Relaxed structures from a DFT study of Si at the coincidence interface of Mo(110) with Si-terminated 3C-SiC(111)

They can include metastable forms and reference structures, such as a clean host or a free molecule. Learned potentials proposed many of the starting structures, and made any amorphous part.

A slab (C40Mo70Si41, net moment 1.9 μB), relaxed in r2SCAN with the first 32 atoms held:
151
Lattice="-2.7286 7.7175 0 -10.9142 0 0 0 0 34.14" pbc="T T F"
Si -5.492 0.038 13.994
Si -0.035 0.038 13.994
Si -10.912 3.148 14.042
Si -5.455 3.148 14.042
Si -8.202 4.701 14.045
Si -2.745 4.701 14.045
Si -10.917 6.227 13.978
Si -5.46 6.227 13.978
Si -8.182 1.572 14.055
Si -2.725 1.572 14.055
C -7.278 0.025 14.513
C -1.821 0.025 14.513
C -10.006 4.699 14.537
C -4.549 4.699 14.537
C -12.711 6.24 14.628
C -7.254 6.24 14.628
C -7.26 3.145 14.731
C -1.803 3.145 14.731
C -10.028 1.592 14.758
C -4.571 1.592 14.758
Mo -12.339 5.031 16.548
Mo -6.882 5.031 16.548
Mo -11.343 2.441 16.65
Mo -8.581 2.448 16.601
Mo -5.886 2.441 16.65
Mo -3.124 2.448 16.601
Mo -13.046 7.61 16.584
Mo -10.358 7.602 16.65
Mo -7.589 7.61 16.584
Mo -4.901 7.602 16.65
Mo -9.587 5.02 16.657
Mo -4.13 5.02 16.657
Si -3.695 0.049 4.73
Si -5.409 0.051 6.47
Si -2.832 1.512 6.473
Si -8.232 1.589 6.481
Si -10.971 3.127 6.473
Si -5.507 3.127 6.545
Si -2.788 4.68 6.46
Si -10.957 6.221 6.476
Si -5.559 6.303 6.473
Si -0.079 0.046 6.551
Si -8.228 4.694 6.557
C -7.275 0.047 7.029
C -1.89 3.103 7.022
C -4.611 4.717 7.03
C -10.046 1.59 7.085
C -7.324 3.13 7.096
C -10.053 4.674 7.086
C -12.771 6.217 7.075
C -1.85 0.048 7.179
C -4.605 1.617 7.179
C -7.329 6.207 7.182
Si -7.295 0.046 8.966
Si -1.849 0.049 9.037
Si -10.042 1.595 8.992
Si -4.593 1.602 9.037
Si -7.316 3.131 9.005
Si -1.869 3.122 8.962
Si -10.044 4.677 8.992
Si -4.588 4.692 8.973
Si -12.765 6.218 8.982
Si -7.314 6.216 9.039
C -9.112 0.052 9.581
C -3.666 0.056 9.634
C -6.408 1.587 9.628
C -0.941 1.599 9.621
C -9.129 3.138 9.617
C -3.67 3.151 9.611
C -11.859 4.662 9.584
C -6.389 4.666 9.615
C -9.127 6.22 9.618
C -3.655 6.217 9.616
Si -9.108 0.049 11.486
Si -3.655 0.051 11.512
Si -6.4 1.59 11.52
Si -0.936 1.6 11.515
Si -9.121 3.14 11.519
Si -3.661 3.147 11.516
Si -11.847 4.67 11.491
Si -6.381 4.671 11.505
Si -9.122 6.217 11.509
Si -3.655 6.213 11.509
C -10.912 0.054 12.105
C -5.46 0.051 12.116
C -8.216 1.603 12.143
C -2.755 1.609 12.144
C -10.935 3.127 12.139
C -5.478 3.12 12.14
C -8.184 4.675 12.13
C -2.725 4.675 12.134
C -10.939 6.217 12.078
C -5.474 6.218 12.087
Mo -9.497 1.159 18.833
Mo -6.761 1.178 18.796
Mo -4.042 1.158 18.834
Mo -1.303 1.176 18.792
Mo -10.442 3.724 18.786
Mo -7.707 3.745 18.821
Mo -4.987 3.726 18.782
Mo -2.249 3.744 18.822
Mo -11.347 6.298 18.824
Mo -8.593 6.312 18.837
Mo -5.893 6.298 18.827
Mo -3.132 6.312 18.839
Mo -11.335 2.449 21.037
Mo -8.605 2.448 21.035
Mo -5.873 2.449 21.037
Mo -3.148 2.448 21.014
Mo -12.23 5.013 21.046
Mo -6.783 5.02 21.03
Mo -13.15 7.591 21.026
Mo -7.703 7.598 21.042
Mo -9.513 5.033 21.053
Mo -4.054 5.026 21.051
Mo -10.424 7.583 21.06
Mo -4.969 7.59 21.059
Mo -1.329 1.163 23.25
Mo -6.787 1.145 23.275
Mo -9.515 1.162 23.275
Mo -4.066 1.152 23.276
Mo -10.421 3.748 23.279
Mo -7.695 3.733 23.273
Mo -4.965 3.729 23.254
Mo -2.23 3.742 23.274
Mo -11.333 6.315 23.285
Mo -8.605 6.295 23.287
Mo -5.884 6.309 23.254
Mo -3.14 6.303 23.256
Mo -8.604 2.446 25.471
Mo -5.893 2.44 25.495
Mo -3.147 2.445 25.511
Mo -11.318 2.453 25.494
Mo -12.247 5.03 25.541
Mo -9.525 5.024 25.524
Mo -6.798 5.024 25.505
Mo -4.066 5.022 25.479
Mo -13.141 7.585 25.504
Mo -10.414 7.586 25.523
Mo -7.692 7.579 25.541
Mo -4.959 7.587 25.479
Mo -1.294 1.115 27.63
Mo -9.602 1.222 27.61
Mo -4.003 1.18 27.568
Mo -6.819 1.291 27.571
Mo -10.394 3.599 27.568
Mo -7.605 3.667 27.613
Mo -2.293 3.711 27.568
Mo -5.003 3.773 27.63
Mo -5.766 6.283 27.634
Mo -3.259 6.325 27.633

A slab (C40Mo69Si41, net moment 2 μB), relaxed in r2SCAN with the first 32 atoms held:
150
Lattice="-2.7286 7.7175 0 -10.9142 0 0 0 0 34.14" pbc="T T F"
Si -5.492 0.038 13.994
Si -0.035 0.038 13.994
Si -10.912 3.148 14.042
Si -5.455 3.148 14.042
Si -8.202 4.701 14.045
Si -2.745 4.701 14.045
Si -10.917 6.227 13.978
Si -5.46 6.227 13.978
Si -8.182 1.572 14.055
Si -2.725 1.572 14.055
C -7.278 0.025 14.513
C -1.821 0.025 14.513
C -10.006 4.699 14.537
C -4.549 4.699 14.537
C -12.711 6.24 14.628
C -7.254 6.24 14.628
C -7.26 3.145 14.731
C -1.803 3.145 14.731
C -10.028 1.592 14.758
C -4.571 1.592 14.758
Mo -12.339 5.031 16.548
Mo -6.882 5.031 16.548
Mo -11.343 2.441 16.65
Mo -8.581 2.448 16.601
Mo -5.886 2.441 16.65
Mo -3.124 2.448 16.601
Mo -13.046 7.61 16.584
Mo -10.358 7.602 16.65
Mo -7.589 7.61 16.584
Mo -4.901 7.602 16.65
Mo -9.587 5.02 16.657
Mo -4.13 5.02 16.657
Si -5.511 0.048 6.502
Si -0.054 0.048 6.502
Si -8.242 1.587 6.505
Si -2.785 1.587 6.505
Si -10.969 3.136 6.501
Si -5.512 3.136 6.501
Si -8.239 4.677 6.5
Si -2.781 4.677 6.5
Si -10.966 6.224 6.502
Si -5.509 6.224 6.502
C -7.318 0.047 7.098
C -1.861 0.047 7.098
C -10.051 1.593 7.099
C -4.594 1.593 7.099
C -7.324 3.131 7.096
C -1.866 3.131 7.096
C -10.049 4.68 7.095
C -4.592 4.68 7.095
C -12.776 6.221 7.094
C -7.318 6.221 7.094
Si -7.311 0.047 8.998
Si -1.854 0.047 8.998
Si -10.044 1.594 9.001
Si -4.587 1.594 9.001
Si -7.317 3.132 8.998
Si -1.86 3.132 8.998
Si -10.041 4.679 8.997
Si -4.584 4.679 8.997
Si -12.766 6.221 8.996
Si -7.309 6.221 8.996
C -9.122 0.053 9.605
C -3.665 0.053 9.605
C -6.401 1.59 9.619
C -0.944 1.59 9.619
C -9.128 3.137 9.62
C -3.671 3.137 9.62
C -11.852 4.671 9.606
C -6.395 4.671 9.606
C -9.117 6.221 9.611
C -3.66 6.221 9.611
Si -9.112 0.05 11.498
Si -3.655 0.05 11.498
Si -6.395 1.593 11.516
Si -0.937 1.593 11.516
Si -9.121 3.14 11.52
Si -3.664 3.14 11.52
Si -11.844 4.674 11.501
Si -6.387 4.675 11.5
Si -9.114 6.217 11.507
Si -3.658 6.217 11.507
C -10.913 0.052 12.111
C -5.456 0.052 12.111
C -8.213 1.604 12.143
C -2.756 1.604 12.143
C -10.937 3.124 12.139
C -5.48 3.124 12.139
C -8.185 4.675 12.132
C -2.728 4.674 12.132
C -10.933 6.219 12.082
C -5.477 6.219 12.082
Mo -9.499 1.157 18.834
Mo -6.76 1.177 18.795
Mo -4.04 1.159 18.832
Mo -1.302 1.176 18.793
Mo -10.442 3.728 18.784
Mo -7.708 3.741 18.819
Mo -4.988 3.729 18.784
Mo -2.249 3.742 18.826
Mo -11.348 6.297 18.824
Mo -8.589 6.313 18.838
Mo -5.891 6.297 18.83
Mo -3.132 6.311 18.837
Mo -11.334 2.448 21.038
Mo -5.863 2.446 21.045
Mo -3.148 2.449 21.01
Mo -8.604 2.45 21.034
Mo -6.781 5.02 21.03
Mo -13.15 7.592 21.025
Mo -7.701 7.596 21.041
Mo -12.238 5.018 21.055
Mo -9.512 5.031 21.053
Mo -4.052 5.024 21.051
Mo -10.422 7.581 21.059
Mo -4.966 7.59 21.057
Mo -1.333 1.167 23.233
Mo -4.966 3.722 23.245
Mo -5.875 6.301 23.243
Mo -6.789 1.141 23.27
Mo -4.047 1.142 23.292
Mo -9.511 1.163 23.271
Mo -7.692 3.728 23.264
Mo -2.223 3.749 23.262
Mo -10.418 3.752 23.269
Mo -11.329 6.317 23.281
Mo -8.606 6.291 23.288
Mo -3.156 6.31 23.279
Si -4.964 7.574 25.443
Mo -11.33 2.446 25.475
Mo -8.598 2.445 25.465
Mo -5.893 2.429 25.493
Mo -3.132 2.462 25.48
Mo -12.23 5.037 25.546
Mo -9.532 5.015 25.513
Mo -6.774 5.032 25.501
Mo -4.072 4.998 25.461
Mo -13.153 7.588 25.474
Mo -10.418 7.586 25.519
Mo -7.68 7.56 25.504
Mo -3.925 1.124 27.47
Mo -3.308 6.313 27.539
Mo -1.288 1.149 27.582
Mo -9.608 1.211 27.603
Mo -6.828 1.289 27.559
Mo -10.387 3.576 27.563
Mo -7.613 3.655 27.608
Mo -4.996 3.745 27.636
Mo -2.289 3.722 27.576
Mo -5.781 6.206 27.622

A slab (C40Mo69Si41, net moment 9.8 μB), relaxed in r2SCAN with the first 32 atoms held:
150
Lattice="-2.7286 7.7175 0 -10.9142 0 0 0 0 34.14" pbc="T T F"
Si -5.492 0.038 13.994
Si -0.035 0.038 13.994
Si -10.912 3.148 14.042
Si -5.455 3.148 14.042
Si -8.202 4.701 14.045
Si -2.745 4.701 14.045
Si -10.917 6.227 13.978
Si -5.46 6.227 13.978
Si -8.182 1.572 14.055
Si -2.725 1.572 14.055
C -7.278 0.025 14.513
C -1.821 0.025 14.513
C -10.006 4.699 14.537
C -4.549 4.699 14.537
C -12.711 6.24 14.628
C -7.254 6.24 14.628
C -7.26 3.145 14.731
C -1.803 3.145 14.731
C -10.028 1.592 14.758
C -4.571 1.592 14.758
Mo -12.339 5.031 16.548
Mo -6.882 5.031 16.548
Mo -11.343 2.441 16.65
Mo -8.581 2.448 16.601
Mo -5.886 2.441 16.65
Mo -3.124 2.448 16.601
Mo -13.046 7.61 16.584
Mo -10.358 7.602 16.65
Mo -7.589 7.61 16.584
Mo -4.901 7.602 16.65
Mo -9.587 5.02 16.657
Mo -4.13 5.02 16.657
Si -5.509 0.048 6.498
Si -0.052 0.049 6.498
Si -8.241 1.59 6.499
Si -2.784 1.59 6.499
Si -10.969 3.135 6.499
Si -5.512 3.135 6.498
Si -8.238 4.678 6.498
Si -2.781 4.678 6.498
Si -10.965 6.221 6.496
Si -5.508 6.221 6.496
C -7.32 0.047 7.096
C -1.863 0.047 7.096
C -10.052 1.593 7.099
C -4.595 1.593 7.099
C -7.323 3.133 7.098
C -1.866 3.133 7.098
C -10.049 4.678 7.096
C -4.592 4.678 7.096
C -12.776 6.222 7.095
C -7.319 6.222 7.095
Si -7.312 0.047 8.998
Si -1.855 0.047 8.998
Si -10.045 1.594 9.002
Si -4.588 1.594 9.001
Si -7.317 3.133 9
Si -1.86 3.133 9
Si -10.041 4.678 8.998
Si -4.584 4.678 8.998
Si -12.767 6.221 8.997
Si -7.31 6.221 8.997
C -9.122 0.054 9.605
C -3.665 0.053 9.605
C -6.401 1.59 9.618
C -0.944 1.59 9.618
C -9.128 3.137 9.62
C -3.671 3.137 9.62
C -11.853 4.672 9.606
C -6.395 4.672 9.606
C -9.118 6.221 9.61
C -3.661 6.221 9.61
Si -9.112 0.05 11.498
Si -3.654 0.05 11.498
Si -6.395 1.593 11.516
Si -0.938 1.593 11.516
Si -9.121 3.14 11.52
Si -3.664 3.14 11.52
Si -11.844 4.675 11.501
Si -6.387 4.675 11.501
Si -9.115 6.217 11.507
Si -3.658 6.217 11.507
C -10.914 0.052 12.11
C -5.456 0.053 12.11
C -8.213 1.604 12.143
C -2.756 1.604 12.143
C -10.937 3.124 12.138
C -5.48 3.124 12.138
C -8.185 4.675 12.131
C -2.728 4.674 12.13
C -10.934 6.219 12.081
C -5.477 6.219 12.081
Mo -9.494 1.162 18.837
Mo -6.761 1.179 18.796
Mo -4.04 1.16 18.835
Mo -1.299 1.179 18.792
Mo -10.437 3.726 18.784
Mo -7.705 3.747 18.819
Mo -4.985 3.729 18.783
Mo -2.247 3.746 18.822
Mo -11.346 6.298 18.825
Mo -8.591 6.314 18.836
Mo -5.889 6.3 18.828
Mo -3.131 6.316 18.835
Mo -11.335 2.454 21.044
Mo -8.601 2.452 21.036
Mo -5.871 2.454 21.037
Mo -3.142 2.453 21.014
Mo -12.223 5.023 21.038
Mo -6.784 5.026 21.031
Mo -13.144 7.595 21.028
Mo -7.699 7.603 21.044
Mo -9.511 5.034 21.05
Mo -4.045 5.027 21.056
Mo -10.415 7.589 21.063
Mo -4.962 7.59 21.058
Mo -1.319 1.168 23.245
Mo -4.958 3.743 23.241
Mo -9.506 1.167 23.276
Mo -6.787 1.151 23.273
Mo -4.063 1.155 23.258
Mo -7.685 3.738 23.286
Mo -2.22 3.747 23.276
Mo -10.411 3.754 23.283
Mo -11.328 6.315 23.289
Mo -8.601 6.3 23.286
Mo -5.876 6.314 23.251
Mo -3.137 6.314 23.272
Mo -5.849 2.44 25.492
Mo -11.308 2.451 25.493
Mo -8.592 2.451 25.49
Mo -3.127 2.48 25.451
Mo -9.521 5.03 25.536
Mo -6.79 5.033 25.507
Mo -4.058 5.035 25.476
Mo -13.124 7.592 25.517
Mo -10.401 7.592 25.524
Mo -7.693 7.576 25.501
Mo -4.985 7.616 25.497
Mo -12.235 5.032 25.563
Mo -1.322 1.118 27.603
Mo -9.569 1.243 27.603
Si -3.987 1.192 27.587
Mo -6.725 1.337 27.556
Mo -10.391 3.574 27.586
Mo -2.351 3.643 27.575
Mo -7.614 3.67 27.589
Mo -4.965 3.743 27.606
Mo -5.724 6.323 27.609
Mo -3.263 6.321 27.628

A slab (C40Mo69Si41, net moment 9.8 μB), relaxed in r2SCAN with the first 32 atoms held:
150
Lattice="-2.7286 7.7175 0 -10.9142 0 0 0 0 34.14" pbc="T T F"
Si -5.492 0.038 13.994
Si -0.035 0.038 13.994
Si -10.912 3.148 14.042
Si -5.455 3.148 14.042
Si -8.202 4.701 14.045
Si -2.745 4.701 14.045
Si -10.917 6.227 13.978
Si -5.46 6.227 13.978
Si -8.182 1.572 14.055
Si -2.725 1.572 14.055
C -7.278 0.025 14.513
C -1.821 0.025 14.513
C -10.006 4.699 14.537
C -4.549 4.699 14.537
C -12.711 6.24 14.628
C -7.254 6.24 14.628
C -7.26 3.145 14.731
C -1.803 3.145 14.731
C -10.028 1.592 14.758
C -4.571 1.592 14.758
Mo -12.339 5.031 16.548
Mo -6.882 5.031 16.548
Mo -11.343 2.441 16.65
Mo -8.581 2.448 16.601
Mo -5.886 2.441 16.65
Mo -3.124 2.448 16.601
Mo -13.046 7.61 16.584
Mo -10.358 7.602 16.65
Mo -7.589 7.61 16.584
Mo -4.901 7.602 16.65
Mo -9.587 5.02 16.657
Mo -4.13 5.02 16.657
Si -5.509 0.048 6.499
Si -0.052 0.048 6.499
Si -8.241 1.59 6.5
Si -2.784 1.59 6.5
Si -10.969 3.135 6.5
Si -5.512 3.135 6.499
Si -8.239 4.677 6.499
Si -2.781 4.677 6.499
Si -10.966 6.221 6.498
Si -5.509 6.221 6.497
C -7.32 0.047 7.097
C -1.863 0.047 7.097
C -10.052 1.593 7.1
C -4.595 1.593 7.1
C -7.324 3.133 7.098
C -1.866 3.133 7.098
C -10.049 4.678 7.097
C -4.592 4.678 7.097
C -12.777 6.221 7.096
C -7.319 6.221 7.095
Si -7.312 0.047 8.998
Si -1.855 0.047 8.998
Si -10.045 1.594 9.002
Si -4.588 1.594 9.002
Si -7.317 3.133 9
Si -1.86 3.133 9
Si -10.041 4.678 8.999
Si -4.584 4.678 8.999
Si -12.767 6.221 8.997
Si -7.31 6.221 8.997
C -9.122 0.053 9.605
C -3.665 0.053 9.605
C -6.401 1.59 9.619
C -0.944 1.59 9.619
C -9.128 3.137 9.62
C -3.671 3.137 9.62
C -11.853 4.672 9.606
C -6.395 4.672 9.606
C -9.118 6.22 9.611
C -3.661 6.22 9.611
Si -9.112 0.05 11.498
Si -3.654 0.05 11.498
Si -6.395 1.593 11.516
Si -0.938 1.593 11.516
Si -9.121 3.139 11.52
Si -3.664 3.139 11.52
Si -11.844 4.674 11.501
Si -6.387 4.674 11.501
Si -9.115 6.217 11.507
Si -3.658 6.217 11.507
C -10.914 0.052 12.111
C -5.456 0.052 12.111
C -8.213 1.604 12.143
C -2.756 1.604 12.143
C -10.937 3.123 12.139
C -5.48 3.123 12.139
C -8.185 4.675 12.131
C -2.728 4.674 12.131
C -10.934 6.219 12.082
C -5.477 6.219 12.082
Mo -9.493 1.166 18.83
Mo -6.757 1.185 18.796
Mo -4.039 1.165 18.837
Mo -1.298 1.183 18.794
Mo -10.44 3.733 18.786
Mo -4.982 3.736 18.78
Mo -2.245 3.749 18.82
Mo -7.701 3.751 18.825
Mo -11.341 6.304 18.823
Mo -8.588 6.318 18.836
Mo -5.889 6.304 18.826
Mo -3.125 6.32 18.839
Mo -11.322 2.458 21.046
Mo -8.602 2.465 21.03
Mo -5.867 2.46 21.037
Mo -3.142 2.462 21.013
Mo -12.223 5.023 21.043
Mo -6.785 5.037 21.044
Mo -13.142 7.602 21.025
Mo -7.692 7.609 21.039
Mo -9.506 5.045 21.056
Mo -4.049 5.034 21.052
Mo -10.416 7.595 21.052
Mo -4.961 7.599 21.058
Mo -6.773 1.178 23.246
Mo -1.325 1.179 23.245
Mo -9.487 1.171 23.282
Mo -4.046 1.172 23.271
Mo -10.403 3.764 23.288
Mo -7.677 3.757 23.264
Mo -4.951 3.756 23.252
Mo -2.21 3.762 23.28
Mo -11.323 6.328 23.266
Mo -8.611 6.334 23.311
Mo -5.872 6.326 23.256
Mo -3.134 6.319 23.254
Mo -8.573 2.449 25.447
Mo -11.312 2.46 25.491
Mo -5.88 2.45 25.463
Mo -3.119 2.474 25.511
Mo -9.499 4.998 25.525
Mo -6.783 5.049 25.52
Mo -4.06 5.031 25.475
Si -10.411 7.545 25.464
Mo -13.148 7.604 25.461
Mo -7.7 7.61 25.524
Mo -4.953 7.601 25.476
Mo -12.198 5.073 25.56
Mo -9.523 1.177 27.518
Mo -6.771 1.296 27.513
Mo -1.29 1.119 27.621
Mo -3.983 1.204 27.564
Mo -10.359 3.547 27.566
Mo -7.559 3.641 27.637
Mo -2.27 3.728 27.563
Mo -5.002 3.771 27.64
Mo -5.763 6.281 27.631
Mo -3.259 6.325 27.614

A slab (C40Mo70Si41, net moment 6.3 μB), relaxed in r2SCAN with the first 32 atoms held:
151
Lattice="-2.7286 7.7175 0 -10.9142 0 0 0 0 34.14" pbc="T T F"
Si -5.492 0.038 13.994
Si -0.035 0.038 13.994
Si -10.912 3.148 14.042
Si -5.455 3.148 14.042
Si -8.202 4.701 14.045
Si -2.745 4.701 14.045
Si -10.917 6.227 13.978
Si -5.46 6.227 13.978
Si -8.182 1.572 14.055
Si -2.725 1.572 14.055
C -7.278 0.025 14.513
C -1.821 0.025 14.513
C -10.006 4.699 14.537
C -4.549 4.699 14.537
C -12.711 6.24 14.628
C -7.254 6.24 14.628
C -7.26 3.145 14.731
C -1.803 3.145 14.731
C -10.028 1.592 14.758
C -4.571 1.592 14.758
Mo -12.339 5.031 16.548
Mo -6.882 5.031 16.548
Mo -11.343 2.441 16.65
Mo -8.581 2.448 16.601
Mo -5.886 2.441 16.65
Mo -3.124 2.448 16.601
Mo -13.046 7.61 16.584
Mo -10.358 7.602 16.65
Mo -7.589 7.61 16.584
Mo -4.901 7.602 16.65
Mo -9.587 5.02 16.657
Mo -4.13 5.02 16.657
Si -10.052 1.591 4.85
Si -10.935 0.101 6.527
Si -5.512 0.053 6.476
Si -8.308 1.589 6.529
Si -2.791 1.593 6.475
Si -10.937 3.083 6.526
Si -5.516 3.132 6.477
Si -8.234 4.685 6.474
Si -2.782 4.681 6.472
Si -10.966 6.211 6.47
Si -5.504 6.224 6.474
C -7.337 0.051 7.062
C -1.848 0.057 7.064
C -4.598 1.594 7.089
C -7.34 3.124 7.066
C -1.852 3.131 7.063
C -10.047 4.663 7.068
C -4.593 4.676 7.082
C -12.777 6.235 7.066
C -7.318 6.228 7.081
C -10.055 1.593 7.291
Si -7.317 0.049 8.985
Si -1.852 0.05 8.986
Si -4.588 1.594 8.99
Si -7.322 3.131 8.988
Si -1.857 3.132 8.987
Si -10.041 4.674 8.987
Si -4.585 4.678 8.985
Si -12.767 6.226 8.986
Si -7.309 6.223 8.983
Si -10.046 1.595 9.114
C -9.116 0.042 9.628
C -3.663 0.054 9.591
C -6.403 1.59 9.605
C -0.959 1.591 9.641
C -9.122 3.149 9.643
C -3.669 3.137 9.605
C -11.853 4.674 9.589
C -6.397 4.67 9.59
C -9.121 6.222 9.591
C -3.661 6.222 9.597
Si -9.106 0.041 11.513
Si -3.655 0.05 11.492
Si -6.395 1.594 11.51
Si -0.949 1.593 11.531
Si -9.115 3.149 11.535
Si -3.664 3.14 11.514
Si -11.844 4.674 11.495
Si -6.386 4.675 11.493
Si -9.115 6.218 11.5
Si -3.657 6.217 11.501
C -10.914 0.052 12.11
C -5.457 0.052 12.102
C -8.212 1.605 12.143
C -2.763 1.605 12.144
C -10.938 3.125 12.137
C -5.479 3.125 12.13
C -8.181 4.681 12.131
C -2.728 4.675 12.123
C -10.93 6.213 12.082
C -5.476 6.219 12.073
Mo -9.497 1.161 18.832
Mo -6.761 1.18 18.796
Mo -4.042 1.16 18.834
Mo -1.303 1.178 18.792
Mo -10.442 3.725 18.786
Mo -7.707 3.747 18.82
Mo -4.987 3.727 18.782
Mo -2.249 3.746 18.821
Mo -11.347 6.299 18.823
Mo -8.593 6.314 18.836
Mo -5.893 6.3 18.826
Mo -3.132 6.314 18.839
Mo -11.335 2.452 21.037
Mo -8.605 2.452 21.035
Mo -5.873 2.452 21.037
Mo -3.148 2.452 21.013
Mo -12.23 5.017 21.045
Mo -6.784 5.024 21.029
Mo -13.15 7.594 21.025
Mo -7.703 7.602 21.042
Mo -9.513 5.037 21.052
Mo -4.054 5.029 21.051
Mo -10.424 7.586 21.06
Mo -4.968 7.594 21.059
Mo -1.328 1.168 23.25
Mo -9.515 1.167 23.275
Mo -6.787 1.151 23.274
Mo -4.066 1.157 23.276
Mo -7.695 3.738 23.273
Mo -4.964 3.734 23.254
Mo -2.23 3.747 23.274
Mo -10.421 3.753 23.279
Mo -11.333 6.32 23.285
Mo -8.605 6.301 23.287
Mo -5.884 6.314 23.254
Mo -3.14 6.308 23.256
Mo -5.893 2.447 25.494
Mo -11.317 2.459 25.494
Mo -8.604 2.452 25.47
Mo -3.147 2.452 25.511
Mo -12.247 5.036 25.54
Mo -9.525 5.03 25.523
Mo -6.798 5.031 25.504
Mo -4.066 5.029 25.478
Mo -13.14 7.591 25.504
Mo -10.413 7.593 25.523
Mo -7.692 7.586 25.54
Mo -4.958 7.593 25.479
Mo -1.294 1.122 27.63
Mo -9.603 1.229 27.611
Mo -4.002 1.187 27.568
Mo -6.819 1.299 27.57
Mo -10.394 3.605 27.567
Mo -7.605 3.675 27.612
Mo -2.294 3.719 27.568
Mo -5.003 3.781 27.629
Mo -5.766 6.291 27.633
Mo -3.259 6.333 27.633
